Relaxed structures from a DFT study of Ge on C's site next to a vacancy of C in C (Fd-3m)

They can include metastable forms and reference structures, such as a clean host or a free molecule. Learned potentials proposed many of the starting structures, and made any amorphous part.

A periodic cell (C254Ge, net moment 2 μB), relaxed in DD-r2SCAN (17.3% exact exchange):
255
Lattice="-7.0916 7.0916 7.0916 7.0916 -7.0916 7.0916 7.0916 7.0916 -7.0916" pbc="T T T"
C 6.208 6.206 -6.2
C 7.088 5.32 -5.316
C 5.318 7.093 -5.318
C 6.2 4.434 -4.433
C 7.085 3.549 -3.547
C 10.594 3.577 -3.55
C 5.314 5.32 -3.547
C 2.658 2.658 -2.658
C 9.718 2.702 -2.655
C 4.429 4.431 -2.662
C 7.962 4.446 -2.66
C 6.199 6.209 -2.66
C 4.43 7.977 -2.66
C 2.662 9.746 -2.66
C 7.09 1.774 -1.774
C 1.776 3.545 -1.768
C 5.316 3.542 -1.778
C 8.839 3.569 -1.77
C 3.544 5.317 -1.776
C 7.082 5.324 -1.775
C 5.315 7.092 -1.774
C 3.545 8.862 -1.774
C 1.777 10.629 -1.775
C 10.601 1.894 -1.737
C 2.664 0.885 -0.883
C 9.773 0.908 -0.909
C 0.91 2.662 -0.862
C 4.432 2.654 -0.89
C 7.972 2.664 -0.887
C 2.66 4.431 -0.888
C 6.202 4.427 -0.894
C 4.429 6.202 -0.892
C 2.655 7.976 -0.892
C 6.202 7.977 -0.886
C 4.431 9.749 -0.886
C 0.022 -0.003 0.025
C 3.548 -0.001 0.002
C 1.786 1.772 0.014
C 5.32 1.77 -0.001
C 8.867 1.78 -0.003
C 3.547 3.538 -0.005
C 7.088 3.543 -0.001
C 0.004 3.551 0.011
C 1.77 5.317 -0.004
C 5.317 5.305 -0.014
C 3.541 7.088 -0.006
C 7.09 7.087 -0.004
C 1.758 8.864 -0.014
C 5.313 8.86 0.002
C 3.54 10.637 -0.004
C 2.661 -0.884 0.888
C 0.899 0.887 0.901
C 4.434 0.884 0.888
C 7.981 0.886 0.883
C 11.527 0.891 0.885
C -0.884 2.663 0.894
C 2.666 2.657 0.892
C 6.205 2.656 0.885
C 9.751 2.664 0.891
C 0.887 4.434 0.892
C 4.432 4.418 0.873
C 7.979 4.427 0.885
C -0.89 6.213 0.892
C 2.653 6.2 0.876
C 6.207 6.182 0.862
C 0.871 7.979 0.873
C 4.426 7.973 0.879
C 2.635 9.754 0.862
C 0.88 11.526 0.885
C 3.542 5.294 1.75
C 5.322 7.049 1.742
C 1.747 7.089 1.75
C 3.502 8.869 1.742
C 3.54 -1.768 1.774
C 1.777 0.003 1.781
C 5.319 -0.002 1.774
C 8.866 -0.001 1.768
C 0.002 1.775 1.779
C 3.55 1.772 1.777
C 7.093 1.77 1.771
C 10.638 1.774 1.773
C -1.772 3.549 1.779
C 1.773 3.544 1.776
C 5.319 3.54 1.77
C 8.865 3.543 1.776
C -0.003 5.32 1.776
C 7.096 5.308 1.768
C -1.775 7.097 1.777
C -0.007 8.866 1.77
C 1.761 10.643 1.768
C 4.427 6.174 2.618
C 6.24 7.857 2.624
C 2.627 7.974 2.617
C 4.31 9.787 2.624
C 2.635 -2.635 2.657
C 0.88 -0.878 2.662
C 4.431 -0.886 2.661
C 7.975 -0.892 2.658
C 11.521 -0.886 2.657
C -0.888 0.889 2.662
C 2.662 0.888 2.665
C 6.205 0.884 2.658
C 9.75 0.885 2.657
C -2.658 2.659 2.662
C 0.887 2.66 2.663
C 4.434 2.658 2.66
C 7.978 2.656 2.659
C -0.887 4.434 2.663
C 2.659 4.428 2.655
C 6.208 4.426 2.656
C -2.659 6.209 2.665
C 0.881 6.206 2.655
C -0.889 7.981 2.66
C 0.879 9.755 2.656
C 3.509 7.056 3.425
C 1.758 -1.758 3.547
C 8.859 -1.777 3.546
C -0.005 0.005 3.547
C 3.545 0.002 3.549
C 7.09 -0.002 3.544
C 10.635 -0.001 3.544
C -1.773 1.774 3.547
C 1.773 1.775 3.549
C 5.318 1.772 3.546
C 8.865 1.77 3.544
C -3.542 3.542 3.547
C 0.001 3.548 3.549
C 3.546 3.546 3.546
C 7.094 3.54 3.545
C -1.772 5.32 3.549
C 1.775 5.322 3.54
C 5.323 5.311 3.541
C 7.122 7.049 3.542
C -3.545 7.092 3.549
C -0.001 7.093 3.546
C -1.775 8.865 3.546
C 1.764 8.87 3.541
C 7.067 -3.569 3.568
C 5.313 -1.775 3.551
Ge 4.874 8.421 3.99
C 4.426 -2.651 4.438
C 7.974 -2.663 4.439
C 2.655 -0.881 4.434
C 6.202 -0.886 4.433
C 9.747 -0.889 4.43
C 0.884 0.89 4.435
C 4.43 0.887 4.433
C 7.976 0.884 4.43
C -0.886 2.661 4.435
C 2.659 2.662 4.435
C 6.203 2.658 4.43
C -2.657 4.431 4.435
C 0.889 4.436 4.433
C 4.436 4.434 4.428
C 7.991 4.418 4.432
C -4.428 6.202 4.434
C -0.885 6.206 4.435
C 2.681 6.228 4.411
C 6.246 6.174 4.437
C -2.66 7.977 4.433
C 0.887 7.983 4.428
C -0.889 9.75 4.43
C 6.24 -4.397 4.554
C 3.541 -1.766 5.323
C 7.09 -1.768 5.324
C 1.77 0.004 5.32
C 5.315 0.002 5.319
C 8.862 -0.001 5.316
C -0.002 1.775 5.322
C 3.543 1.775 5.32
C 7.087 1.772 5.314
C -1.772 3.545 5.322
C 5.318 3.546 5.317
C 1.774 3.551 5.32
C -3.543 5.317 5.32
C 0.004 5.321 5.32
C 3.56 5.337 5.304
C 7.114 5.294 5.322
C -5.313 7.088 5.323
C -1.772 7.09 5.32
C 1.79 7.107 5.304
C -3.545 8.862 5.319
C 7.122 -5.315 5.361
C 5.322 -3.514 5.361
C 5.438 7.056 5.355
C 6.246 -6.209 6.237
C 4.427 -4.39 6.237
C 2.653 -2.649 6.211
C 6.207 -2.635 6.229
C 0.884 -0.884 6.203
C 4.429 -0.881 6.209
C 7.975 -0.884 6.203
C 2.656 0.889 6.208
C 6.199 0.888 6.202
C 0.883 2.661 6.211
C 4.429 2.662 6.205
C 7.971 2.657 6.198
C -4.431 4.431 6.203
C -0.886 4.43 6.211
C 2.664 4.444 6.2
C 6.208 4.428 6.205
C -6.196 6.2 6.211
C -2.658 6.203 6.208
C 0.897 6.211 6.2
C 4.453 6.228 6.182
C -0.885 7.976 6.205
C 5.323 -5.314 7.1
C 3.542 -3.522 7.117
C 1.77 -1.768 7.094
C 5.317 -1.758 7.106
C 3.544 0.004 7.094
C 7.082 0.003 7.087
C 1.768 1.773 7.096
C 5.314 1.775 7.091
C -0.007 3.54 7.103
C 7.088 3.544 7.091
C 3.543 3.551 7.09
C -5.315 5.317 7.094
C -1.774 5.315 7.096
C 1.775 5.322 7.089
C 5.324 5.322 7.089
C 0.004 7.09 7.09
C 3.56 7.107 7.074
C 4.432 -2.645 7.993
C 2.66 -0.884 7.98
C 0.882 0.88 7.982
C 4.429 0.89 7.98
C -0.903 2.644 7.997
C 2.653 2.661 7.981
C 6.2 2.66 7.977
C -2.667 4.429 7.982
C 0.882 4.429 7.982
C 4.431 4.436 7.975
C -0.886 6.2 7.981
C 2.664 6.211 7.967
C 3.547 -1.767 8.873
C 1.776 -0.004 8.866
C -0.024 1.751 8.888
C 3.542 1.775 8.865
C -1.796 3.523 8.888
C 1.76 3.54 8.871
C 5.315 3.548 8.863
C -0.007 5.307 8.871
C 3.543 5.321 8.859
C 0.91 -0.91 9.749
C 2.666 -2.665 9.754
C 2.658 0.886 9.753
C 0.867 2.644 9.767
C 4.429 2.661 9.75
C -0.903 4.414 9.767
C 2.653 4.43 9.75
C 1.786 -1.787 10.638
C 1.77 1.768 10.643
C 3.542 3.545 10.636
C 0.893 0.881 11.529

A periodic cell (C254Ge, charge -1, net moment 1 μB), relaxed in DD-r2SCAN (17.3% exact exchange):
255
Lattice="-7.0916 7.0916 7.0916 7.0916 -7.0916 7.0916 7.0916 7.0916 -7.0916" pbc="T T T"
C 7.076 5.332 -5.318
C 6.198 4.435 -4.43
C 9.706 4.459 -4.419
C 7.962 6.22 -4.431
C 7.084 3.549 -3.541
C 10.516 3.56 -3.512
C 5.314 5.32 -3.544
C 8.839 5.341 -3.545
C 3.543 7.092 -3.543
C 6.197 2.661 -2.654
C 4.428 4.435 -2.656
C 7.965 4.437 -2.652
C 2.657 6.207 -2.653
C 6.201 6.207 -2.661
C 4.432 7.98 -2.659
C 2.66 9.751 -2.659
C 9.701 2.671 -2.622
C 3.542 1.776 -1.773
C 7.073 1.772 -1.755
C 10.628 1.771 -1.764
C 5.314 3.547 -1.77
C 3.546 5.324 -1.768
C 7.085 5.321 -1.771
C 1.778 7.098 -1.761
C 5.323 7.093 -1.778
C 3.55 8.87 -1.77
C 8.836 3.546 -1.745
C 2.657 0.889 -0.887
C 6.194 0.889 -0.879
C 9.745 0.883 -0.879
C 13.295 0.882 -0.881
C 4.427 2.662 -0.884
C 7.959 2.66 -0.868
C 11.517 2.654 -0.888
C 2.657 4.439 -0.883
C 6.2 4.431 -0.883
C 9.744 4.431 -0.881
C 0.889 6.209 -0.882
C 4.436 6.212 -0.882
C 2.675 7.993 -0.867
C 0.888 9.756 -0.883
C -0.003 0.002 0.003
C 3.543 0.004 -0.002
C 7.088 0.001 0.004
C 10.634 -0.003 0.006
C 1.77 1.776 -0.001
C 5.311 1.773 0.006
C 8.859 1.771 0.007
C 12.407 1.773 0
C 3.543 3.55 0.002
C 7.083 3.543 0.011
C 10.635 3.544 0.001
C 1.779 5.334 0.008
C 5.322 5.316 0.002
C 0.011 7.098 0.007
C 3.573 7.121 0.025
C 1.795 8.888 0.023
C 2.619 9.873 0.847
C 2.656 -0.884 0.885
C 9.749 -0.888 0.89
C 13.288 -0.881 0.89
C 0.885 0.889 0.886
C 4.428 0.887 0.888
C 7.975 0.885 0.891
C 11.52 0.887 0.889
C 2.657 2.662 0.886
C 6.198 2.659 0.893
C 9.75 2.657 0.889
C 0.888 4.44 0.886
C 4.431 4.435 0.889
C 7.982 4.424 0.89
C -0.882 6.207 0.886
C 2.675 6.231 0.904
C 6.228 6.182 0.886
C 0.905 7.993 0.903
C 4.551 7.964 0.854
C -0.888 9.751 0.889
C 0.861 11.546 0.886
C 10.634 -1.774 1.777
C 1.769 0.004 1.772
C 5.315 -0.003 1.773
C 8.861 -0.003 1.776
C 12.404 0.004 1.774
C -0.002 1.776 1.771
C 3.544 1.773 1.773
C 7.088 1.77 1.777
C 10.636 1.772 1.775
C 1.773 3.55 1.772
C 5.316 3.545 1.776
C 8.867 3.54 1.774
C 0.003 5.324 1.774
C 3.55 5.326 1.778
C 7.105 5.304 1.773
C -1.772 7.092 1.772
C 1.796 7.121 1.802
C 5.361 7.065 1.761
C 0.001 8.87 1.779
C -1.776 10.637 1.776
C 1.741 10.677 1.771
Ge 3.988 9.308 2.217
C 9.747 -2.66 2.662
C 4.426 -0.894 2.655
C 7.973 -0.891 2.659
C 11.52 -0.885 2.662
C -0.891 0.892 2.659
C 2.66 0.887 2.657
C 6.203 0.883 2.662
C 9.748 0.885 2.662
C -2.66 2.66 2.659
C 0.887 2.662 2.656
C 4.432 2.659 2.66
C 7.978 2.656 2.662
C -0.885 4.435 2.657
C 2.66 4.435 2.66
C 6.207 4.428 2.661
C 0.89 6.212 2.665
C 4.435 6.205 2.663
C 6.234 7.938 2.662
C -0.888 7.98 2.661
C -2.662 9.752 2.661
C 0.877 9.753 2.668
C 2.625 7.964 2.78
C 10.634 -3.544 3.548
C 5.301 -1.799 3.529
C 8.858 -1.775 3.548
C -0.006 0.008 3.543
C 3.544 -0.003 3.544
C 7.088 -0.007 3.547
C -1.774 1.776 3.544
C 1.777 1.773 3.54
C 5.318 1.77 3.547
C 8.863 1.771 3.549
C -3.544 3.545 3.544
C 0.001 3.547 3.542
C 3.548 3.545 3.545
C 7.091 3.543 3.547
C -1.773 5.32 3.543
C 5.32 5.316 3.548
C -1.776 8.867 3.546
C 1.773 5.316 3.551
C -0.006 7.093 3.552
C 3.532 7.065 3.59
C 5.357 8.743 3.586
C 1.735 8.853 3.595
C 9.747 -4.43 4.433
C 4.403 -2.689 4.408
C 7.965 -2.666 4.426
C 2.654 -0.884 4.432
C 6.196 -0.901 4.425
C 0.893 0.889 4.423
C 4.433 0.883 4.431
C 7.979 0.884 4.438
C -0.883 2.661 4.426
C 2.665 2.659 4.427
C 6.206 2.657 4.435
C -2.658 4.435 4.427
C 0.888 4.431 4.429
C 4.433 4.428 4.435
C 7.978 4.43 4.431
C -0.89 6.207 4.43
C 6.209 6.196 4.437
C -2.662 7.983 4.429
C 2.658 6.182 4.457
C 4.434 7.938 4.463
C 0.857 7.978 4.46
C 5.301 -3.561 5.3
C 8.858 -3.544 5.318
C 3.54 -1.779 5.315
C 7.087 -1.777 5.316
C 1.775 0.001 5.316
C 5.319 -0.007 5.316
C 0.016 1.772 5.301
C 3.548 1.77 5.317
C 7.094 1.773 5.322
C -1.77 3.549 5.312
C 1.782 3.543 5.312
C 5.318 3.543 5.32
C 8.864 3.55 5.315
C -3.546 5.332 5.305
C 0.001 5.321 5.314
C 3.544 5.304 5.334
C 7.092 5.315 5.321
C -5.318 7.094 5.318
C -1.778 7.1 5.314
C 1.765 7.086 5.331
C 5.318 7.07 5.343
C 7.974 -4.432 6.202
C 6.198 -2.666 6.194
C 0.89 -0.888 6.204
C 4.43 -0.891 6.202
C -0.86 0.887 6.178
C 2.662 0.885 6.203
C 6.209 0.884 6.207
C -2.652 2.662 6.197
C 0.903 2.66 6.188
C 4.433 2.656 6.206
C -0.881 4.437 6.194
C 2.662 4.424 6.211
C 6.202 4.43 6.207
C -4.434 4.454 6.181
C -2.66 6.22 6.191
C 0.883 6.203 6.211
C 4.43 6.191 6.22
C 7.089 -3.544 7.087
C 1.774 -1.775 7.094
C 5.319 -1.775 7.086
C 0.011 -0.005 7.085
C 3.548 -0.003 7.089
C -1.725 1.761 7.055
C 1.779 1.771 7.087
C 5.32 1.771 7.092
C 0.027 3.546 7.064
C 3.546 3.54 7.096
C -3.55 3.586 7.062
C 7.086 3.55 7.093
C -5.325 5.328 7.087
C -1.773 5.341 7.068
C 1.774 5.317 7.095
C 5.315 5.313 7.1
C -0.851 2.671 7.929
C -2.648 4.459 7.935
C 6.204 -4.43 7.976
C 4.433 -2.66 7.976
C 2.662 -0.888 7.978
C 0.892 0.883 7.974
C 4.433 0.885 7.977
C 2.66 2.657 7.979
C 0.89 4.431 7.973
C 4.43 4.428 7.984
C -0.889 6.208 7.974
C -1.741 3.56 8.745
C 5.319 -3.544 8.863
C 3.548 -1.774 8.863
C 1.778 -0.003 8.863
C 0.007 1.771 8.857
C 3.546 1.772 8.864
C 1.772 3.544 8.864
C -3.55 5.318 8.861
C -0.005 5.312 8.86
C 4.433 -0.885 9.748
C 2.66 0.887 9.749
C 0.883 2.654 9.746
C -0.912 4.403 9.723
C 2.663 -2.663 9.75
C 0.9 -0.9 9.751
C 1.78 -1.778 10.635
C 0.023 -0.022 10.639
C 3.546 0.004 10.633
C 1.772 1.773 10.636
C -0.02 3.53 10.621
C 2.661 -0.881 11.516
C 0.89 0.882 11.524
C -0.911 2.636 11.501
C -0.004 1.768 12.408
C 0.884 -0.882 13.296

A periodic cell (C254Ge, charge -2), relaxed in DD-r2SCAN (17.3% exact exchange):
255
Lattice="-7.0916 7.0916 7.0916 7.0916 -7.0916 7.0916 7.0916 7.0916 -7.0916" pbc="T T T"
C 6.203 6.203 -6.201
C 5.319 7.09 -5.315
C 4.434 6.204 -4.428
C 3.546 3.546 -3.545
C 5.321 5.318 -3.544
C 3.548 7.093 -3.543
C 2.659 2.662 -2.66
C 4.434 4.433 -2.658
C 8.002 4.415 -2.676
C 2.662 6.206 -2.658
C 6.211 6.203 -2.657
C 4.433 7.979 -2.655
C 2.659 9.754 -2.66
C 3.545 1.779 -1.778
C 1.777 3.548 -1.769
C 5.321 3.548 -1.773
C 8.892 3.514 -1.801
C 3.548 5.321 -1.77
C 7.105 5.311 -1.78
C 1.775 7.094 -1.774
C 5.319 7.094 -1.766
C 3.544 8.867 -1.771
C 2.662 0.896 -0.893
C 6.203 0.89 -0.889
C 9.751 0.861 -0.86
C 0.902 2.658 -0.869
C 4.434 2.663 -0.887
C 7.982 2.656 -0.891
C 2.662 4.433 -0.885
C 6.211 4.434 -0.888
C 0.89 6.207 -0.885
C 4.43 6.209 -0.882
C 2.653 7.979 -0.89
C 0 -0.001 0.005
C 3.544 0.017 -0.016
C 7.092 0.005 -0.001
C 10.635 -0.017 0.017
C 1.781 1.777 0.007
C 5.319 1.776 -0.001
C 8.865 1.767 0.004
C 0.016 3.547 0.017
C 3.548 3.548 0.002
C 7.095 3.544 -0.004
C 1.775 5.317 0.003
C 5.319 5.325 0.003
C 3.541 7.097 0.006
C 1.746 8.866 -0.025
C 2.66 -0.861 0.861
C 6.21 -0.875 0.881
C 9.753 -0.893 0.896
C 0.888 0.888 0.89
C 4.433 0.892 0.883
C 7.979 0.89 0.888
C 11.525 0.883 0.892
C -0.884 2.658 0.892
C 2.665 2.66 0.892
C 6.206 2.663 0.885
C 9.752 2.659 0.885
C 0.892 4.429 0.896
C 4.433 4.436 0.888
C 7.979 4.434 0.88
C 2.653 6.201 0.888
C 6.196 6.22 0.895
C 0.874 7.972 0.881
C 4.399 8.007 0.915
C 2.612 9.737 0.856
C 0.859 11.522 0.861
C 3.422 8.841 1.75
C 1.74 10.651 1.727
C 10.637 -1.778 1.78
C 7.116 -1.747 1.775
C 1.773 0.004 1.768
C 5.32 0.004 1.771
C 8.873 0.007 1.777
C 0 1.772 1.777
C 3.548 1.774 1.775
C 7.092 1.776 1.772
C 10.639 1.774 1.775
C -1.775 3.543 1.775
C 1.777 3.545 1.78
C 5.319 3.548 1.772
C 8.864 3.548 1.77
C -0.008 5.309 1.777
C 3.544 5.321 1.776
C 7.088 5.325 1.772
C 1.746 7.066 1.775
C 5.3 7.117 1.791
C -0.006 8.862 1.771
C -1.775 10.634 1.774
C -0.005 12.409 1.768
C 6.235 -2.613 2.646
C 2.612 7.947 2.646
C 9.751 -2.661 2.663
C 0.891 -0.892 2.656
C 4.435 -0.884 2.656
C 7.994 -0.87 2.659
C -0.885 0.884 2.663
C 2.66 0.885 2.659
C 6.208 0.892 2.658
C 9.756 0.892 2.66
C -2.66 2.659 2.661
C 0.887 2.657 2.663
C 4.432 2.66 2.659
C 7.978 2.663 2.657
C -0.893 4.426 2.66
C 2.659 4.431 2.663
C 6.203 4.436 2.658
C 0.869 6.188 2.659
C 4.426 6.211 2.665
C -0.893 7.975 2.658
C 0.883 9.747 2.656
C -0.886 11.522 2.659
C 1.8 -1.801 3.514
C 8.869 -1.769 3.548
C 0.003 -0.004 3.545
C 3.55 -0.006 3.541
C 7.107 0.017 3.547
C -1.773 1.772 3.549
C 1.773 1.769 3.548
C 5.316 1.774 3.543
C 8.868 1.779 3.546
C -0.003 3.542 3.549
C 3.544 3.545 3.547
C 7.089 3.548 3.543
C -1.78 5.314 3.546
C 1.768 5.313 3.548
C 5.315 5.321 3.547
C -0.018 7.075 3.547
C -1.775 8.866 3.543
C 0.005 10.632 3.541
C 7.093 -3.542 3.55
C 5.364 -1.742 3.56
C 3.541 7.089 3.55
C 1.74 8.818 3.56
C 7.981 -2.657 4.435
C 2.676 -0.912 4.415
C 6.23 -0.861 4.431
C 0.888 0.88 4.434
C 4.431 0.885 4.431
C 7.983 0.896 4.429
C -0.888 2.657 4.436
C 2.657 2.657 4.434
C 6.199 2.66 4.426
C -2.664 4.431 4.431
C 0.884 4.429 4.434
C 4.428 4.431 4.432
C 7.976 4.433 4.429
C -0.897 6.199 4.429
C 2.656 6.201 4.435
C 6.203 6.201 4.438
C -2.661 7.983 4.426
C 0.859 7.952 4.431
C -0.886 9.751 4.431
C 6.235 -4.446 4.479
C 4.554 -2.636 4.456
C 4.445 7.947 4.479
C 2.635 9.628 4.456
C 7.116 -5.317 5.345
C 3.577 -1.801 5.291
C 7.102 -1.767 5.325
C 1.78 -0.015 5.311
C 5.323 0.004 5.318
C -0.003 1.771 5.326
C 3.543 1.769 5.318
C 7.084 1.777 5.31
C -1.776 3.546 5.321
C 1.77 3.543 5.321
C 5.311 3.545 5.314
C 8.86 3.548 5.314
C -3.549 5.322 5.314
C -0.004 5.315 5.318
C 3.543 5.313 5.323
C 7.088 5.317 5.316
C -1.778 7.098 5.31
C 1.766 7.08 5.325
C 5.316 7.066 5.345
C -0.005 8.859 5.318
C 5.364 -3.532 5.351
C 3.531 8.818 5.351
C 6.21 -6.211 6.217
C 4.435 -4.436 6.208
C 2.676 -2.677 6.181
C 6.23 -2.661 6.231
C 0.889 -0.891 6.202
C 4.435 -0.892 6.2
C -0.896 0.894 6.22
C 2.656 0.88 6.203
C 6.201 0.888 6.203
C -2.666 2.665 6.211
C 0.881 2.661 6.21
C 4.427 2.657 6.204
C 7.96 2.658 6.189
C -4.436 4.435 6.201
C -0.889 4.438 6.202
C 2.657 4.429 6.207
C 6.195 4.429 6.199
C -2.66 6.222 6.189
C 0.884 6.2 6.207
C 4.432 6.188 6.222
C 5.32 -5.321 7.096
C 3.55 -3.551 7.086
C 1.78 -1.781 7.078
C 5.323 -1.774 7.096
C -0.005 0.004 7.096
C 3.546 -0.004 7.088
C 7.086 -0.001 7.091
C -1.792 1.79 7.117
C 1.765 1.771 7.094
C 5.314 1.772 7.091
C -3.551 3.55 7.089
C -0.006 3.549 7.097
C 3.542 3.542 7.093
C 7.074 3.547 7.075
C -5.326 5.324 7.081
C -1.776 5.344 7.066
C 1.773 5.315 7.095
C 5.314 5.309 7.099
C -2.647 4.479 7.947
C 4.431 -2.662 7.977
C 2.656 -0.889 7.972
C 6.201 -0.889 7.98
C 0.871 0.894 7.987
C 4.428 0.884 7.976
C -0.916 2.691 8.007
C 2.655 2.657 7.979
C 6.199 2.658 7.975
C 0.889 4.438 7.98
C 4.43 4.426 7.984
C -1.751 3.668 8.841
C -3.561 5.35 8.819
C 3.543 -1.774 8.861
C 1.765 0.002 8.863
C 5.314 -0.001 8.864
C -0.026 1.79 8.883
C 3.542 1.772 8.864
C 1.77 3.546 8.867
C -4.457 4.456 9.629
C 2.657 -2.658 9.749
C 4.427 -0.888 9.749
C 2.655 0.887 9.75
C 0.881 -0.882 9.753
C -0.916 0.915 9.783
C 0.88 2.665 9.757
C 4.43 2.659 9.751
Ge -3.104 3.103 10.195
C 3.544 -3.545 10.637
C 1.77 -1.771 10.635
C -0.006 0.005 10.642
C 3.542 0.001 10.634
C 1.77 1.775 10.638
C -1.751 1.749 10.76
C 2.657 -0.885 11.521
C 0.889 0.888 11.53
C 1.773 0.003 12.407
C 0.884 -0.885 13.293
